Relaxed structures: Fm-3m NaH(100) on P63mc ZnO(10-10)

3 cells of NaH(100) on 2 of ZnO(10-10), with [011] along [1-210]; the film is strained by +3.0% and −4.0% in the plane and +0.1% along its normal. The learned potential PET-MAD placed the film on the substrate, for up to three pairs of terminations. DFT then relaxed up to 6 Å on each side of the interface, with the rest of the substrate held and the rest of the film rigid, and the same atoms of each slab alone.

The interface (24 H, 24 Na, 32 O and 32 Zn atoms), relaxed in r2SCAN+rVV10:
112
Lattice="3.232 0 0 0 10.4037 0 0 0 53.76" pbc="T T F"
O 1.613 3.217 7.284
O 1.613 8.418 7.284
Zn 1.609 5.027 7.608
Zn 1.609 10.229 7.608
Zn 3.229 2.608 8.086
Zn 3.229 7.809 8.086
O 3.225 0.644 8.213
O 3.225 5.846 8.213
O 3.231 3.235 10.042
O 3.231 8.436 10.042
Zn 3.231 5.194 10.115
Zn 3.231 10.396 10.115
O 1.615 0.644 10.992
Zn 1.615 2.624 10.96
O 1.615 5.846 10.992
Zn 1.615 7.826 10.96
Zn 1.616 0.002 12.846
O 1.616 3.228 12.846
Zn 1.616 5.204 12.846
O 1.616 8.43 12.846
O 0 0.627 13.779
Zn 0 2.603 13.779
O 0 5.829 13.779
Zn 0 7.805 13.779
Zn 0 0.002 15.645
O 0 3.228 15.645
Zn 0 5.204 15.645
O 0 8.43 15.645
O 1.616 0.627 16.578
Zn 1.616 2.603 16.578
O 1.616 5.829 16.578
Zn 1.616 7.805 16.578
Zn 1.616 0.002 18.444
O 1.616 3.228 18.444
Zn 1.616 5.204 18.444
O 1.616 8.43 18.444
O 0 0.627 19.377
Zn 0 2.603 19.377
O 0 5.829 19.377
Zn 0 7.805 19.377
Zn 0 0.002 21.243
O 0 3.228 21.243
Zn 0 5.204 21.243
O 0 8.43 21.243
O 1.616 0.627 22.176
Zn 1.616 2.603 22.176
O 1.616 5.829 22.176
Zn 1.616 7.805 22.176
Zn 1.617 5.183 24.037
O 1.617 8.415 24.039
Zn 1.617 10.389 24.013
O 1.618 3.213 24.061
O 0.001 0.668 24.876
Zn 0.001 7.729 24.94
Zn 0.002 2.64 25.025
O 0.001 5.768 24.968
Zn 0.002 10.369 26.668
O 0.003 8.406 26.776
Zn 0.001 5.216 26.887
O 0.003 3.179 26.957
O 1.618 0.439 27.685
O 1.617 5.908 27.743
Zn 1.619 7.876 27.732
Zn 1.619 2.391 27.816
H 1.619 8.356 29.37
Na 0.001 10.354 29.375
H 1.621 2.39 29.502
Na 0.004 6.52 29.654
Na 0.005 3.814 29.94
H 1.621 5.199 30.386
H 0.003 0.031 31.826
Na 1.621 8.635 32.124
Na 1.62 1.8 32.168
H 0.005 3.403 32.331
H 0.006 7.052 32.313
Na 1.626 5.264 32.416
Na 0.004 0.031 34.656
H 1.62 1.765 34.656
Na 0.004 3.499 34.656
H 1.62 5.233 34.656
Na 0.004 6.967 34.656
H 1.62 8.701 34.656
H 0.004 0.031 37.037
Na 1.62 1.765 37.037
H 0.004 3.499 37.037
Na 1.62 5.233 37.037
H 0.004 6.967 37.037
Na 1.62 8.701 37.037
Na 0.004 0.031 39.418
H 1.62 1.765 39.418
Na 0.004 3.499 39.418
H 1.62 5.233 39.418
Na 0.004 6.967 39.418
H 1.62 8.701 39.418
H 0.004 0.031 41.799
Na 1.62 1.765 41.799
H 0.004 3.499 41.799
Na 1.62 5.233 41.799
H 0.004 6.967 41.799
Na 1.62 8.701 41.799
Na 0.014 0.038 44.172
H 1.624 1.772 44.166
Na 0.014 3.506 44.172
H 1.624 5.24 44.166
Na 0.014 6.974 44.172
H 1.624 8.708 44.166
Na 1.622 1.766 46.539
Na 1.622 5.234 46.539
Na 1.622 8.702 46.539
H 0.001 0.036 46.559
H 0.001 3.504 46.559
H 0.001 6.972 46.559

The strained slab of Fm-3m NaH(100) alone (24 H and 24 Na atoms), relaxed in r2SCAN+rVV10:
48
Lattice="3.232 0 0 0 10.4037 0 0 0 30.24" pbc="T T F"
Na 0.01 0.019 6.816
H 1.621 1.758 6.798
Na 0.01 3.487 6.806
H 1.621 5.227 6.791
Na 0.01 6.955 6.81
H 1.621 8.693 6.794
H 0.003 0.025 9.185
Na 1.621 1.76 9.184
H 0.003 3.494 9.188
Na 1.621 5.224 9.191
H 0.002 6.962 9.189
Na 1.621 8.69 9.182
Na 0.003 0.025 11.545
H 1.619 1.759 11.545
Na 0.003 3.493 11.545
H 1.619 5.227 11.545
Na 0.003 6.961 11.545
H 1.619 8.695 11.545
H 0.003 0.025 13.926
Na 1.619 1.759 13.926
H 0.003 3.493 13.926
Na 1.619 5.227 13.926
H 0.003 6.961 13.926
Na 1.619 8.695 13.926
Na 0.003 0.025 16.308
H 1.619 1.759 16.308
Na 0.003 3.493 16.308
H 1.619 5.227 16.308
Na 0.003 6.961 16.308
H 1.619 8.695 16.308
H 0.003 0.025 18.689
Na 1.619 1.759 18.689
H 0.003 3.493 18.689
Na 1.619 5.227 18.689
H 0.003 6.961 18.689
Na 1.619 8.695 18.689
Na 0.013 0.032 21.061
H 1.623 1.766 21.055
Na 0.013 3.5 21.061
H 1.623 5.234 21.055
Na 0.013 6.968 21.061
H 1.623 8.702 21.055
H 0 0.03 23.449
Na 1.621 1.76 23.429
H 0 3.498 23.449
Na 1.621 5.228 23.429
H 0 6.966 23.449
Na 1.621 8.696 23.429
